Relaxed structures from a DFT study of an adlayer of CH2CHCH2 on Si-terminated IrSi(011) (axes b < a < c)

They can include metastable forms and reference structures, such as a clean host or a free molecule. Learned potentials proposed many of the starting structures, and made any amorphous part.

A slab (C24H40Ir48Si48), relaxed in rev-vdW-DF2 with the first 48 atoms held:
160
Lattice="13.176 0 0 -5.5698 11.9409 0 0 0 25" pbc="T T F"
Si 6.923 2.416 6
Si -0.296 2.818 6
Si 2.237 5.401 6
Si 8.194 5.803 6
Si -2.449 8.386 6
Si 3.507 8.788 6
Si 6.04 11.371 6
Si -1.179 11.774 6
Ir 0.398 0.6 6.788
Ir 4.62 2.107 6.788
Ir 8.888 3.585 6.788
Ir -0.066 5.092 6.788
Ir 4.201 6.571 6.788
Ir 8.423 8.078 6.788
Ir -0.485 9.556 6.788
Ir 3.737 11.063 6.788
Ir 6.696 0.194 7.05
Ir 10.963 1.672 7.05
Ir 2.009 3.179 7.05
Ir 6.277 4.657 7.05
Ir -2.677 6.164 7.05
Ir 1.59 7.643 7.05
Ir 5.812 9.15 7.05
Ir -3.096 10.628 7.05
Si 2.703 0.961 7.837
Si 8.66 1.364 7.837
Si 11.193 3.947 7.837
Si 3.973 4.349 7.837
Si 6.506 6.932 7.837
Si -0.713 7.334 7.837
Si 1.82 9.917 7.837
Si 7.777 10.319 7.837
Si 12.434 0.724 8.916
Si 5.215 1.126 8.916
Si 7.747 3.709 8.916
Si 0.528 4.111 8.916
Si 3.061 6.694 8.916
Si 9.018 7.096 8.916
Si -1.625 9.68 8.916
Si 4.331 10.082 8.916
Ir 10.131 0.415 9.704
Ir 1.222 1.894 9.704
Ir 5.444 3.401 9.704
Ir 9.712 4.879 9.704
Ir 0.758 6.386 9.704
Ir 5.025 7.864 9.704
Ir -3.929 9.371 9.704
Ir 0.339 10.849 9.704
Ir 7.507 1.489 9.936
Ir -1.368 2.972 9.872
Ir 2.821 4.478 9.884
Ir 7.131 5.948 9.881
Ir 2.439 8.937 9.861
Ir 6.622 10.448 9.876
Ir -2.259 11.913 9.88
Ir -1.847 7.478 10.07
Si 3.506 2.259 10.704
Si 9.513 2.649 10.662
Si 4.842 5.615 10.677
Si 7.312 8.234 10.69
Si 0.162 8.633 10.69
Si 2.613 11.224 10.707
Si -4.552 11.598 10.676
Si -1.217 5.25 10.768
Si 0.116 2.057 11.921
Si 6.041 2.437 11.92
Si 8.67 5.049 11.924
Si 1.349 5.402 11.892
Si 3.938 7.981 11.906
Si -3.332 8.401 11.943
Si -0.805 10.964 11.858
Si 5.182 11.403 11.899
Ir 10.958 1.777 12.407
Ir 1.6 7.739 12.386
Ir 5.929 9.175 12.444
Ir 2.13 3.205 12.473
Ir 6.282 4.769 12.454
Ir -3.162 10.743 12.462
Ir 6.729 0.189 12.614
Ir 8.32 2.749 12.649
Ir 3.632 5.735 12.649
Ir 4.117 1.256 12.713
Ir -0.572 4.247 12.75
Ir 7.901 7.244 12.71
Ir 3.294 10.206 12.675
Ir 7.435 11.744 12.656
Ir -1.08 8.74 12.768
Ir -2.617 6.257 12.932
Si 1.103 9.789 13.479
Si 9.066 0.564 13.568
Si 1.805 0.961 13.598
Si 4.351 3.563 13.595
Si 10.322 3.769 13.592
Si -0.192 6.519 13.636
Si 5.603 6.887 13.578
Si 8.086 9.544 13.619
C 0.455 11.837 14.704
H 5.054 0.425 14.806
H 8.507 5.774 14.84
C -1.009 9.678 14.769
H -1.862 10.376 14.805
C 9.585 5.644 14.997
C -2.783 6.795 15.072
H -3.269 7.768 15.106
C 0.319 10.355 15.071
H 1.608 6.687 15.213
H 6.757 0.407 15.335
H -0.176 2.398 15.432
C 10.028 4.274 15.397
C 0.543 6.485 15.429
H -1.19 8.831 15.44
C 9.414 0.618 15.46
H 10.401 1.114 15.499
C 1.663 1.178 15.507
C 4.385 3.729 15.515
C 5.565 7.096 15.487
C 7.875 9.895 15.514
H 7.857 10.998 15.502
H -1.859 6.719 15.647
H 3.737 8.329 15.575
H 2.402 1.961 15.742
H 0.896 4.343 15.701
H 4.63 4.784 15.678
H 6.32 7.873 15.674
H 3.335 3.604 15.831
H 6.845 9.596 15.764
H 4.654 10.543 15.773
H 8.681 1.298 15.926
H 9.244 3.695 15.899
H 2.007 0.258 16.012
C 0.311 1.592 15.995
H 10.961 4.288 15.98
H 5.955 6.177 15.956
H 0.176 7.345 16.017
C 4.249 7.492 16.068
H 0.748 10.104 16.051
C 0.433 5.212 16.186
C 3.902 11.245 16.154
C 5.292 2.842 16.286
H -3.305 9.751 16.436
H 4.923 1.832 16.498
C -4.343 9.413 16.542
H 6.926 4.179 16.551
C 6.509 3.184 16.729
C -0.33 1.059 17.042
C 3.668 6.907 17.122
C 3.129 10.873 17.18
H 11.859 1.413 17.346
H 7.122 2.488 17.306
C -0.16 5.051 17.375
H 2.699 7.24 17.497
H 0.105 0.249 17.634
H 4.135 6.07 17.647
C 8.522 8.626 17.58
H 3.235 9.892 17.646
H 2.373 11.545 17.596
H 7.503 8.267 17.744
H -0.187 4.077 17.867
H -0.629 5.89 17.897
H 9.278 8.319 18.305

A slab (C24H40Ir48Si48), relaxed in rev-vdW-DF2 with the first 48 atoms held:
160
Lattice="13.176 0 0 -5.5698 11.9409 0 0 0 25" pbc="T T F"
Si 6.923 2.416 6
Si -0.296 2.818 6
Si 2.237 5.401 6
Si 8.194 5.803 6
Si -2.449 8.386 6
Si 3.507 8.788 6
Si 6.04 11.371 6
Si -1.179 11.774 6
Ir 0.398 0.6 6.788
Ir 4.62 2.107 6.788
Ir 8.888 3.585 6.788
Ir -0.066 5.092 6.788
Ir 4.201 6.571 6.788
Ir 8.423 8.078 6.788
Ir -0.485 9.556 6.788
Ir 3.737 11.063 6.788
Ir 6.696 0.194 7.05
Ir 10.963 1.672 7.05
Ir 2.009 3.179 7.05
Ir 6.277 4.657 7.05
Ir -2.677 6.164 7.05
Ir 1.59 7.643 7.05
Ir 5.812 9.15 7.05
Ir -3.096 10.628 7.05
Si 2.703 0.961 7.837
Si 8.66 1.364 7.837
Si 11.193 3.947 7.837
Si 3.973 4.349 7.837
Si 6.506 6.932 7.837
Si -0.713 7.334 7.837
Si 1.82 9.917 7.837
Si 7.777 10.319 7.837
Si 12.434 0.724 8.916
Si 5.215 1.126 8.916
Si 7.747 3.709 8.916
Si 0.528 4.111 8.916
Si 3.061 6.694 8.916
Si 9.018 7.096 8.916
Si -1.625 9.68 8.916
Si 4.331 10.082 8.916
Ir 10.131 0.415 9.704
Ir 1.222 1.894 9.704
Ir 5.444 3.401 9.704
Ir 9.712 4.879 9.704
Ir 0.758 6.386 9.704
Ir 5.025 7.864 9.704
Ir -3.929 9.371 9.704
Ir 0.339 10.849 9.704
Ir -1.365 2.966 9.876
Ir 2.821 4.481 9.878
Ir 7.106 5.94 9.932
Ir -1.865 7.477 9.884
Ir 2.431 8.929 9.88
Ir 6.619 10.457 9.868
Ir -2.257 11.913 9.881
Ir 7.538 1.539 9.951
Si 3.5 2.261 10.698
Si 9.538 2.651 10.709
Si -1.18 5.263 10.684
Si 4.816 5.623 10.705
Si 7.294 8.252 10.683
Si 0.144 8.608 10.692
Si 2.606 11.229 10.696
Si -4.557 11.595 10.693
Si 0.114 2.013 11.929
Si 5.997 2.449 11.915
Si 8.585 5 11.87
Si 1.376 5.454 11.932
Si 3.902 8.011 11.907
Si -3.352 8.422 11.93
Si -0.787 10.992 11.935
Si 5.136 11.409 11.917
Ir 6.796 0.205 12.492
Ir 10.935 1.805 12.46
Ir 2.122 3.214 12.45
Ir -2.572 6.179 12.455
Ir 1.561 7.773 12.479
Ir 5.93 9.195 12.458
Ir -3.13 10.753 12.462
Ir 4.102 1.25 12.713
Ir -0.526 4.231 12.663
Ir 6.309 4.718 12.707
Ir 3.652 5.756 12.691
Ir 7.903 7.21 12.663
Ir -1.077 8.73 12.662
Ir 3.221 10.198 12.683
Ir 7.413 11.714 12.68
Ir 8.245 2.721 12.752
Si 10.402 3.95 13.506
Si 9.06 0.517 13.614
Si 1.797 0.94 13.598
Si 4.291 3.534 13.637
Si -0.349 6.535 13.581
Si 5.56 6.999 13.592
Si 8.14 9.508 13.591
Si 0.904 9.911 13.598
C 7.224 4.668 14.685
C 8.225 3.568 14.767
H 7.708 5.643 14.854
H -3.002 7.949 15.101
C 9.616 3.989 15.232
H 7.823 2.676 15.276
H 5.063 11.661 15.257
C 9.768 0.391 15.408
H -0.601 1.695 15.417
H 6.42 4.54 15.412
C 5.106 7.416 15.426
H 5.042 8.521 15.351
C 1.547 1.208 15.487
C -0.311 6.364 15.497
C 8.566 9.432 15.459
C 0.726 9.996 15.497
H 10.185 1.393 15.595
C 4.22 3.569 15.557
H 4.078 7.055 15.602
H -1.354 9.259 15.599
H -4.08 10.383 15.64
H 1.907 2.234 15.663
H 0.897 4.531 15.662
H 9.623 4.982 15.706
H -1.265 5.85 15.718
H 3.134 3.556 15.75
H 1.265 9.085 15.829
H 4.577 1.424 15.928
H 10.084 3.266 15.917
H 4.583 4.54 15.927
C -3.726 8.288 15.855
H 1.298 10.851 15.876
H 2.224 0.533 16.038
C 0.139 1.099 15.968
C 0.834 5.568 16.017
H -0.348 7.359 15.965
C -0.668 9.999 16.024
H 7.646 9.466 16.068
C 4.884 2.427 16.25
H 7.082 7.26 16.391
C 6.021 7.043 16.539
C 3.392 11.889 16.574
H 8.128 0.598 16.864
C 1.767 6.03 16.858
C 12.915 0.367 17.014
C 9.439 7.679 17.046
C -1.135 10.815 16.975
H 4.465 10.117 17.05
C 5.808 2.543 17.211
H 2.574 5.389 17.215
H 1.74 7.055 17.237
H 11.874 0.345 17.337
H -3.031 6.879 17.281
H -2.162 10.727 17.336
C 3.637 10.788 17.296
H -0.506 11.573 17.448
H 6.15 3.519 17.567
H -5.121 11.71 17.594
H 6.241 1.664 17.692
C 5.648 6.481 17.695
H 8.744 7.971 17.837
H 4.605 6.242 17.914
H 3.016 10.515 18.15
H 6.381 6.25 18.471

A slab (C30H50Ir48Si48), relaxed in rev-vdW-DF2 with the first 48 atoms held:
176
Lattice="13.176 0 0 -5.5698 11.9409 0 0 0 25" pbc="T T F"
Si 6.923 2.416 6
Si -0.296 2.818 6
Si 2.237 5.401 6
Si 8.194 5.803 6
Si -2.449 8.386 6
Si 3.507 8.788 6
Si 6.04 11.371 6
Si -1.179 11.774 6
Ir 0.398 0.6 6.788
Ir 4.62 2.107 6.788
Ir 8.888 3.585 6.788
Ir -0.066 5.092 6.788
Ir 4.201 6.571 6.788
Ir 8.423 8.078 6.788
Ir -0.485 9.556 6.788
Ir 3.737 11.063 6.788
Ir 6.696 0.194 7.05
Ir 10.963 1.672 7.05
Ir 2.009 3.179 7.05
Ir 6.277 4.657 7.05
Ir -2.677 6.164 7.05
Ir 1.59 7.643 7.05
Ir 5.812 9.15 7.05
Ir -3.096 10.628 7.05
Si 2.703 0.961 7.837
Si 8.66 1.364 7.837
Si 11.193 3.947 7.837
Si 3.973 4.349 7.837
Si 6.506 6.932 7.837
Si -0.713 7.334 7.837
Si 1.82 9.917 7.837
Si 7.777 10.319 7.837
Si 12.434 0.724 8.916
Si 5.215 1.126 8.916
Si 7.747 3.709 8.916
Si 0.528 4.111 8.916
Si 3.061 6.694 8.916
Si 9.018 7.096 8.916
Si -1.625 9.68 8.916
Si 4.331 10.082 8.916
Ir 10.131 0.415 9.704
Ir 1.222 1.894 9.704
Ir 5.444 3.401 9.704
Ir 9.712 4.879 9.704
Ir 0.758 6.386 9.704
Ir 5.025 7.864 9.704
Ir -3.929 9.371 9.704
Ir 0.339 10.849 9.704
Ir 7.534 1.527 9.941
Ir 11.8 2.945 9.917
Ir 7.106 5.937 9.927
Ir -1.869 7.468 9.866
Ir 2.419 8.909 9.929
Ir -2.25 11.912 9.876
Ir 2.844 4.5 9.977
Ir 6.64 10.468 9.964
Si -1.184 5.252 10.636
Si -4.527 11.626 10.643
Si 3.451 2.284 10.71
Si 9.537 2.638 10.708
Si 4.848 5.651 10.701
Si 7.249 8.262 10.701
Si 0.142 8.593 10.693
Si 2.604 11.216 10.663
Si 8.52 4.953 11.838
Si 1.316 5.377 11.847
Si 5.082 11.315 11.845
Si 0.148 1.964 11.933
Si 5.975 2.392 11.859
Si 3.929 7.954 11.939
Si -3.373 8.362 11.865
Si -0.843 10.93 11.898
Ir -2.652 6.127 12.346
Ir 6.724 0.151 12.404
Ir -3.161 10.693 12.388
Ir 4.045 1.201 12.648
Ir 10.947 1.62 12.586
Ir -0.626 4.178 12.62
Ir 7.842 7.178 12.63
Ir -1.1 8.659 12.633
Ir 8.229 2.659 12.708
Ir 6.283 4.662 12.678
Ir 3.594 5.614 12.728
Ir 1.564 7.601 12.67
Ir 3.133 10.144 12.657
Ir 7.387 11.577 12.692
Ir 2.038 3.242 12.804
Ir 5.844 9.228 12.801
Si 10.322 3.918 13.449
Si 8.894 0.455 13.627
Si -0.536 6.449 13.583
Si 8.241 9.391 13.578
Si 0.812 9.874 13.585
Si 1.797 0.859 13.652
Si 4.399 3.38 13.66
Si 5.542 6.903 13.674
C 11.592 1.152 14.61
C 8.198 3.502 14.725
C 1.88 4.507 14.692
C 7.202 4.606 14.652
H 0.806 4.698 14.695
C 2.719 5.729 14.733
C 2.122 7.098 14.71
C 5.774 10.436 14.737
C 6.563 11.701 14.696
H -0.769 1.858 14.83
H 7.676 5.579 14.846
H 4.694 10.534 14.857
H 2.873 7.847 14.991
H 7.788 2.625 15.243
C 9.591 3.902 15.191
H 9.31 7.075 15.242
H 10.777 1.37 15.305
H 5.468 1.106 15.367
H 6.396 4.45 15.369
H 3.545 5.64 15.443
H -2.028 6.516 15.401
H 1.266 7.202 15.386
C 8.799 9.199 15.416
H -3.353 9.609 15.358
H -1.541 10.789 15.351
H 7.407 11.648 15.388
H 2.121 3.816 15.498
C -0.928 6.502 15.485
H 6.168 9.749 15.492
C 0.545 10.108 15.48
C 8.67 0.247 15.579
C 1.953 0.707 15.578
C 4.505 3.09 15.56
C 5.506 7.273 15.591
H 2.906 11.103 15.608
H 7.7 0.748 15.724
H 3.019 0.954 15.726
H 9.616 4.859 15.732
H 6.471 7.8 15.673
H 4.725 8.048 15.662
H 1.011 11.077 15.696
H 3.464 2.824 15.795
H 10.058 3.13 15.818
H -3.692 11.582 15.834
H -0.649 7.489 15.881
C 8.911 7.812 15.951
H 1.121 9.351 16.042
C -0.863 10.188 15.969
C 5.337 1.951 16.058
H 4.697 4.005 16.141
H 8.231 9.842 16.108
H -0.916 4.408 16.173
H 0.983 2.572 16.309
C -0.54 5.411 16.419
C 1.119 1.508 16.527
C 9.558 0.556 16.738
C 5.414 6.372 16.773
H 4.845 11.826 16.876
H 6.275 5.723 16.957
C -1.311 9.653 17.108
C 8.619 7.427 17.198
C 5.836 1.87 17.297
H -2.341 9.784 17.443
C 0.195 5.561 17.528
H 8.773 6.397 17.528
C 0.535 1.017 17.626
H 6.365 0.982 17.646
H 8.516 2.209 17.588
H 3.544 7.017 17.56
C 9.357 1.515 17.653
C 4.421 6.374 17.673
H 0.59 6.537 17.824
H -0.661 9.059 17.756
H 8.209 8.124 17.935
H -4.942 11.904 17.904
H 5.713 2.687 18.015
H 0.432 4.715 18.175
H -0.06 1.652 18.285
H 10.039 1.637 18.496
H 4.447 5.725 18.55

A slab (C30H50Ir48Si48), relaxed in rev-vdW-DF2 with the first 48 atoms held:
176
Lattice="13.176 0 0 -5.5698 11.9409 0 0 0 25" pbc="T T F"
Si 6.923 2.416 6
Si -0.296 2.818 6
Si 2.237 5.401 6
Si 8.194 5.803 6
Si -2.449 8.386 6
Si 3.507 8.788 6
Si 6.04 11.371 6
Si -1.179 11.774 6
Ir 0.398 0.6 6.788
Ir 4.62 2.107 6.788
Ir 8.888 3.585 6.788
Ir -0.066 5.092 6.788
Ir 4.201 6.571 6.788
Ir 8.423 8.078 6.788
Ir -0.485 9.556 6.788
Ir 3.737 11.063 6.788
Ir 6.696 0.194 7.05
Ir 10.963 1.672 7.05
Ir 2.009 3.179 7.05
Ir 6.277 4.657 7.05
Ir -2.677 6.164 7.05
Ir 1.59 7.643 7.05
Ir 5.812 9.15 7.05
Ir -3.096 10.628 7.05
Si 2.703 0.961 7.837
Si 8.66 1.364 7.837
Si 11.193 3.947 7.837
Si 3.973 4.349 7.837
Si 6.506 6.932 7.837
Si -0.713 7.334 7.837
Si 1.82 9.917 7.837
Si 7.777 10.319 7.837
Si 12.434 0.724 8.916
Si 5.215 1.126 8.916
Si 7.747 3.709 8.916
Si 0.528 4.111 8.916
Si 3.061 6.694 8.916
Si 9.018 7.096 8.916
Si -1.625 9.68 8.916
Si 4.331 10.082 8.916
Ir 10.131 0.415 9.704
Ir 1.222 1.894 9.704
Ir 5.444 3.401 9.704
Ir 9.712 4.879 9.704
Ir 0.758 6.386 9.704
Ir 5.025 7.864 9.704
Ir -3.929 9.371 9.704
Ir 0.339 10.849 9.704
Ir 7.542 1.533 9.944
Ir -1.37 2.947 9.93
Ir 7.106 5.935 9.918
Ir -1.865 7.471 9.861
Ir 2.408 8.906 9.936
Ir 6.637 10.472 9.9
Ir -2.269 11.912 9.892
Ir 2.844 4.5 9.977
Si -1.184 5.258 10.64
Si 3.451 2.281 10.705
Si 9.548 2.636 10.723
Si 4.845 5.64 10.69
Si 7.288 8.255 10.652
Si 0.129 8.601 10.7
Si 2.618 11.22 10.662
Si -4.597 11.633 10.754
Si 8.539 4.977 11.825
Si 1.321 5.383 11.844
Si 6.006 2.411 11.854
Si 3.847 7.923 11.883
Si -3.351 8.414 11.874
Si -0.822 10.952 11.904
Si 5.15 11.38 11.875
Si 0.155 1.977 11.957
Ir -2.637 6.169 12.349
Ir 6.756 0.17 12.409
Ir 5.857 9.113 12.419
Ir -3.146 10.743 12.44
Ir 4.087 1.227 12.646
Ir -0.614 4.214 12.634
Ir 7.886 7.203 12.617
Ir 3.193 10.159 12.645
Ir 10.977 1.698 12.673
Ir 8.243 2.702 12.725
Ir 6.292 4.699 12.653
Ir 3.586 5.621 12.721
Ir 1.554 7.611 12.676
Ir -1.084 8.699 12.658
Ir 2.047 3.241 12.818
Ir 7.414 11.611 12.975
Si 10.311 3.997 13.463
Si 8.928 0.462 13.62
Si -0.535 6.478 13.595
Si 5.553 6.945 13.568
Si 8.241 9.404 13.607
Si 0.88 9.898 13.587
Si 1.895 0.92 13.727
Si 4.431 3.407 13.653
H 5.139 10.918 14.494
C 7.175 4.713 14.635
C 11.648 1.626 14.727
C 8.179 3.62 14.718
C 1.854 4.452 14.717
H 0.78 4.654 14.736
C 2.696 5.674 14.735
C 2.109 7.047 14.712
H 7.641 5.692 14.816
C 6.176 11.024 14.806
H -0.83 2.465 14.886
C 12.346 0.345 14.967
H 2.867 7.785 15.002
H 7.769 2.74 15.227
C 9.555 4.047 15.203
H -3.246 9.486 15.272
H -1.37 10.903 15.303
H 10.81 1.74 15.418
H 6.373 4.566 15.361
H 3.532 5.599 15.437
H -2.047 6.577 15.401
H 9.219 7.038 15.365
H 1.254 7.151 15.388
C 5.502 7.524 15.427
H 4.798 8.375 15.395
C 8.874 9.19 15.427
H 6.524 10.2 15.427
H 5.597 1.201 15.499
H 2.09 3.753 15.521
C -0.948 6.58 15.493
H 6.509 7.965 15.51
C 0.651 10.043 15.488
H 7.65 0.52 15.604
C 8.751 0.451 15.557
C 2.202 0.735 15.633
C 4.561 3.149 15.556
H -0.012 0.368 15.685
H 9.561 5.034 15.684
H 3.297 0.711 15.752
H 3.548 2.793 15.789
H 1.266 10.893 15.805
H -3.686 11.641 15.843
H 10.009 3.329 15.898
H -0.681 7.585 15.853
H 9.111 1.385 16.011
C 8.873 7.834 16.036
H 1.085 9.158 15.984
H 3.393 10.235 15.981
C -0.748 10.284 15.959
C 5.497 2.12 16.094
H 4.663 4.093 16.114
H 8.433 9.93 16.115
H -0.918 4.517 16.267
C 3.651 11.231 16.364
H 0.65 2.123 16.47
C -0.545 5.53 16.467
C 1.622 1.657 16.672
C 5.276 6.714 16.657
H 6.021 5.94 16.869
C -1.258 9.834 17.11
C 6.15 2.223 17.258
C 8.528 7.529 17.291
H 3.544 7.695 17.411
H -2.277 10.071 17.419
C 4.353 11.314 17.501
H 6.78 1.416 17.637
C 0.205 5.728 17.558
C 4.305 6.922 17.555
H 8.589 6.504 17.665
C 2.218 1.932 17.838
H 0.6 6.716 17.81
H -0.673 9.208 17.791
H 10.218 0.339 17.921
H 6.071 3.122 17.876
H 8.166 8.289 17.989
H 4.663 10.419 18.044
H 3.196 1.515 18.094
H 0.455 4.909 18.234
H 4.227 6.316 18.46
H 1.751 2.595 18.569

A slab (C30H50Ir48Si48), relaxed in rev-vdW-DF2 with the first 48 atoms held:
176
Lattice="13.176 0 0 -5.5698 11.9409 0 0 0 25" pbc="T T F"
Si 6.923 2.416 6
Si -0.296 2.818 6
Si 2.237 5.401 6
Si 8.194 5.803 6
Si -2.449 8.386 6
Si 3.507 8.788 6
Si 6.04 11.371 6
Si -1.179 11.774 6
Ir 0.398 0.6 6.788
Ir 4.62 2.107 6.788
Ir 8.888 3.585 6.788
Ir -0.066 5.092 6.788
Ir 4.201 6.571 6.788
Ir 8.423 8.078 6.788
Ir -0.485 9.556 6.788
Ir 3.737 11.063 6.788
Ir 6.696 0.194 7.05
Ir 10.963 1.672 7.05
Ir 2.009 3.179 7.05
Ir 6.277 4.657 7.05
Ir -2.677 6.164 7.05
Ir 1.59 7.643 7.05
Ir 5.812 9.15 7.05
Ir -3.096 10.628 7.05
Si 2.703 0.961 7.837
Si 8.66 1.364 7.837
Si 11.193 3.947 7.837
Si 3.973 4.349 7.837
Si 6.506 6.932 7.837
Si -0.713 7.334 7.837
Si 1.82 9.917 7.837
Si 7.777 10.319 7.837
Si 12.434 0.724 8.916
Si 5.215 1.126 8.916
Si 7.747 3.709 8.916
Si 0.528 4.111 8.916
Si 3.061 6.694 8.916
Si 9.018 7.096 8.916
Si -1.625 9.68 8.916
Si 4.331 10.082 8.916
Ir 10.131 0.415 9.704
Ir 1.222 1.894 9.704
Ir 5.444 3.401 9.704
Ir 9.712 4.879 9.704
Ir 0.758 6.386 9.704
Ir 5.025 7.864 9.704
Ir -3.929 9.371 9.704
Ir 0.339 10.849 9.704
Ir 7.54 1.533 9.946
Ir -1.37 2.947 9.921
Ir 7.105 5.934 9.921
Ir -1.865 7.472 9.86
Ir 2.407 8.906 9.935
Ir 6.636 10.47 9.899
Ir -2.269 11.911 9.891
Ir 2.845 4.502 9.977
Si -1.183 5.257 10.633
Si 3.45 2.283 10.701
Si 9.546 2.638 10.718
Si 4.846 5.64 10.695
Si 7.288 8.255 10.652
Si 0.13 8.599 10.702
Si 2.617 11.22 10.667
Si -4.598 11.63 10.755
Si 8.536 4.975 11.83
Si 1.321 5.39 11.846
Si 0.16 1.974 11.95
Si 6.006 2.411 11.857
Si 3.847 7.928 11.889
Si -3.35 8.412 11.874
Si -0.816 10.953 11.902
Si 5.149 11.372 11.876
Ir -2.635 6.169 12.342
Ir 6.766 0.171 12.427
Ir 5.862 9.111 12.421
Ir -3.144 10.74 12.437
Ir 4.086 1.224 12.638
Ir 10.982 1.697 12.642
Ir -0.614 4.211 12.623
Ir 7.887 7.2 12.617
Ir 3.197 10.164 12.649
Ir 8.244 2.695 12.727
Ir 6.293 4.694 12.67
Ir 3.585 5.624 12.724
Ir 1.556 7.616 12.691
Ir -1.082 8.698 12.661
Ir 2.046 3.241 12.813
Ir 7.412 11.607 12.981
Si 10.31 4.001 13.449
Si 8.956 0.484 13.636
Si 4.421 3.406 13.649
Si -0.536 6.472 13.594
Si 5.56 6.943 13.574
Si 8.243 9.402 13.607
Si 0.873 9.898 13.594
Si 1.902 0.911 13.721
H 5.145 10.926 14.538
C 11.659 1.662 14.683
C 8.193 3.585 14.735
C 1.857 4.469 14.712
H 0.784 4.673 14.719
C 7.166 4.66 14.66
C 2.703 5.687 14.741
C 2.117 7.061 14.725
H -0.813 2.498 14.835
C 6.186 11.053 14.831
H 7.613 5.643 14.858
C 12.352 0.384 14.955
H 2.877 7.798 15.012
C 9.569 4.043 15.19
H 5.582 1.173 15.34
H 7.82 2.694 15.26
H 9.21 7.015 15.327
H -3.241 9.457 15.268
H -1.477 10.706 15.338
H 10.815 1.799 15.36
H 6.36 4.485 15.374
H 3.538 5.602 15.442
H -2.039 6.578 15.408
H 1.262 7.169 15.403
C 5.504 7.522 15.433
H 4.787 8.363 15.411
C 8.878 9.166 15.426
C 4.534 3.111 15.541
H 2.083 3.768 15.518
C -0.939 6.548 15.493
H 6.505 7.977 15.514
C 0.633 10.116 15.493
H 6.559 10.246 15.461
C 8.768 0.265 15.588
C 2.211 0.71 15.62
H 3.08 11.109 15.627
H -0.003 0.43 15.668
H 3.307 0.672 15.739
H 7.769 0.705 15.736
H 9.561 5.038 15.655
H 1.092 11.088 15.713
H 3.504 2.803 15.772
H -3.686 11.619 15.83
H 10.03 3.342 15.895
H -0.645 7.537 15.87
C 5.402 2.001 16.041
C 8.874 7.8 16.014
H 1.223 9.361 16.043
C -0.775 10.169 15.985
H 4.683 4.028 16.135
H 8.447 9.899 16.128
H -0.96 4.472 16.232
H 0.736 2.21 16.41
C -0.561 5.472 16.447
C 9.64 0.653 16.734
C 1.638 1.64 16.66
C 5.296 6.695 16.655
H 6.047 5.922 16.848
H 10.539 0.045 16.876
C -1.21 9.664 17.144
C 5.872 1.92 17.291
C 8.538 7.476 17.266
H 3.566 7.654 17.439
C 0.193 5.633 17.541
H -2.249 9.764 17.462
H 6.426 1.046 17.641
C 9.385 1.611 17.637
H 8.5 2.248 17.574
H 8.599 6.446 17.623
C 4.332 6.883 17.565
H 0.613 6.607 17.809
H -0.542 9.121 17.819
C 2.164 1.799 17.881
H 5.704 2.721 18.017
H 8.185 8.226 17.98
H 3.069 1.269 18.186
H 0.421 4.797 18.204
H 10.066 1.79 18.471
H 4.268 6.265 18.462
H 1.71 2.474 18.608
